Relaxed structures from a DFT study of interstitial H in amorphous InGaZnO4 of low density (5.53 g/cm³)

They can include metastable forms and reference structures, such as a clean host or a free molecule. Learned potentials proposed many of the starting structures, and made any amorphous part.

A periodic cell (Ga24HIn24O96Zn24, charge -1), relaxed in HSE06:
169
Lattice="13.19 0 0 0 13.19 0 0 0 13.19" pbc="T T T"
In 8.063 4.653 0.093
O 5.836 10.97 0.106
O 5.814 0.782 0.16
In 11.399 4.692 0.326
Zn 8.597 7.62 0.267
O 11.469 11.742 0.336
Ga 3.087 7.137 0.408
O 0.377 0.764 0.471
Zn 12.101 7.949 0.49
O 4.426 3.566 0.603
O 10.181 8.664 0.695
O 10.016 1.2 0.793
Ga 5.723 9.292 0.751
O 4.594 7.868 1.099
Zn 9.612 12.466 1.052
O 7.491 2.949 1.227
Zn 11.857 1.318 1.456
O 7.619 6.309 1.48
O 9.767 4.658 1.62
O 0.905 11.245 1.564
Zn 1.408 4.53 1.741
O 3.423 12.851 1.658
O 2.305 6.345 1.834
Ga 12.314 11.379 1.913
Zn 1.554 13.146 1.866
In 6.538 1.202 2.042
O 12.715 4.841 2.053
H 12.722 6.465 2.207
O 12.927 7.436 2.227
Ga 4.26 3.621 2.411
In 9.205 2.684 2.453
In 5.909 6.949 2.524
O 6.426 9.032 2.478
O 9.282 11.167 2.578
In 9.752 9.081 2.906
O 11.674 12.841 2.877
O 11.26 2.571 3.023
O 2.542 3.566 2.968
O 5.244 5.052 3.014
O 11.757 10.033 3.03
O 6.069 12.6 3.02
O 8.312 0.931 3.139
In 9.063 6.037 3.131
Ga 1.419 7.242 3.168
Ga 4.263 12.397 3.207
O 5.33 2.383 3.287
O 0.913 0.937 3.447
Ga 11.95 4.227 3.626
In 7.984 12.201 3.845
O 1.717 8.862 3.944
O 4.14 10.712 3.854
Zn 12.268 1.107 4.036
O 8.342 4.079 4.039
Ga 5.744 9.84 4
Ga 6.542 4.517 4.263
O 10.811 5.506 4.282
Zn 13.155 9.554 4.293
Zn 10.892 11.5 4.274
O 3.635 0.391 4.45
O 6.88 6.433 4.398
O 1.366 5.997 4.498
Zn 1.795 4.138 4.642
O 7.167 10.577 4.812
Ga 1.978 1.02 4.868
O 13.092 3.55 4.944
O 4.941 8.49 4.986
Zn 10.797 7.234 5.143
Zn 3.137 9.523 5.114
O 9.964 9.186 5.193
In 4.803 1.915 5.274
O 9.427 12.083 5.448
O 12.507 8.129 5.517
O 12.37 11.024 5.598
O 5.783 3.666 5.696
O 11.692 1.278 5.824
O 2.591 2.631 5.794
Ga 6.123 7.384 5.853
Zn 0.626 6.829 6.029
Zn 9.085 3.853 6.127
O 1.6 13.16 6.296
Ga 12.315 2.886 6.498
In 8.365 10.094 6.466
In 10.049 0.421 6.707
O 7.588 8.129 6.696
In 11.492 9.421 6.784
O 2.581 10.43 6.799
O 4.898 0.642 6.899
O 8.799 2.089 6.888
O 7.992 5.253 6.879
O 10.927 3.938 7.028
O 5.237 6.475 7.138
O 10.464 6.87 7.086
In 0.133 12 7.171
Zn 6.138 4.764 7.266
O 1.825 7.616 7.379
In 3.269 12.54 7.417
O 0.024 5.657 7.503
Ga 8.634 6.83 7.504
Ga 2.102 2.872 7.618
O 6.873 10.981 7.667
O 0.323 2.423 7.861
Ga 11.441 5.489 7.879
Ga 1.744 9.308 8.004
O 9.89 9.796 7.996
O 13.142 10.026 8.102
O 2.482 4.531 8.22
O 11.801 13.061 8.225
Zn 7.028 12.697 8.278
O 9.002 12.919 8.336
Zn 5.107 1.863 8.445
Ga 1.564 6.13 8.514
O 3.117 1.742 8.702
O 5.485 3.778 8.826
Zn 5.567 10.305 8.835
In 8.392 2.056 8.932
Zn 5.019 7.264 8.871
O 1.44 12.566 8.873
O 4.133 11.547 9.008
O 6.613 1.055 9.218
O 8.787 7.288 9.275
In 0.058 0.932 9.401
O 8.337 4.04 9.515
O 3.246 6.675 9.545
Zn 3.896 4.768 9.573
Ga 9.852 8.835 9.573
O 11.232 5.393 9.718
O 5.739 8.771 9.818
O 1.859 9.277 9.896
In 10.357 12.67 9.872
O 11.586 8.24 9.994
O 6.072 6.125 10.126
Ga 6.673 4.429 10.161
O 0.778 6.583 10.219
In 12.914 9.886 10.299
O 9.33 1.192 10.535
O 11.077 10.885 10.492
In 2.657 11.651 10.47
Ga 2.974 1.793 10.557
Zn 9.494 5.203 10.591
Ga 12.188 6.627 10.69
In 7.28 7.719 10.814
O 1.154 1.963 10.88
Ga 2.27 7.535 10.869
O 11.88 0.642 11.01
O 3.736 3.395 11.005
O 8.862 9.311 11.041
O 3.502 0.265 11.332
O 0.707 11.475 11.362
O 6.687 3.893 11.88
O 8.51 6.323 11.957
In 10.35 1.97 12.062
O 9.833 3.979 12.174
O 3.234 6.002 12.195
O 3.215 10.922 12.348
Zn 12.713 12.66 12.323
In 10.453 10.184 12.387
Zn 7.507 10.58 12.356
O 11.979 6.372 12.5
O 12.645 9.359 12.475
Ga 0.614 2.295 12.608
Ga 3.264 4.232 12.558
O 2.109 8.293 12.559
O 8.97 11.673 12.592
Zn 5.843 2.549 12.796
O 7.031 8.654 12.796
O 12.102 2.819 12.993
In 1.384 10.228 13.011
In 4.41 12.495 13.039
O 1.623 3.685 13.186
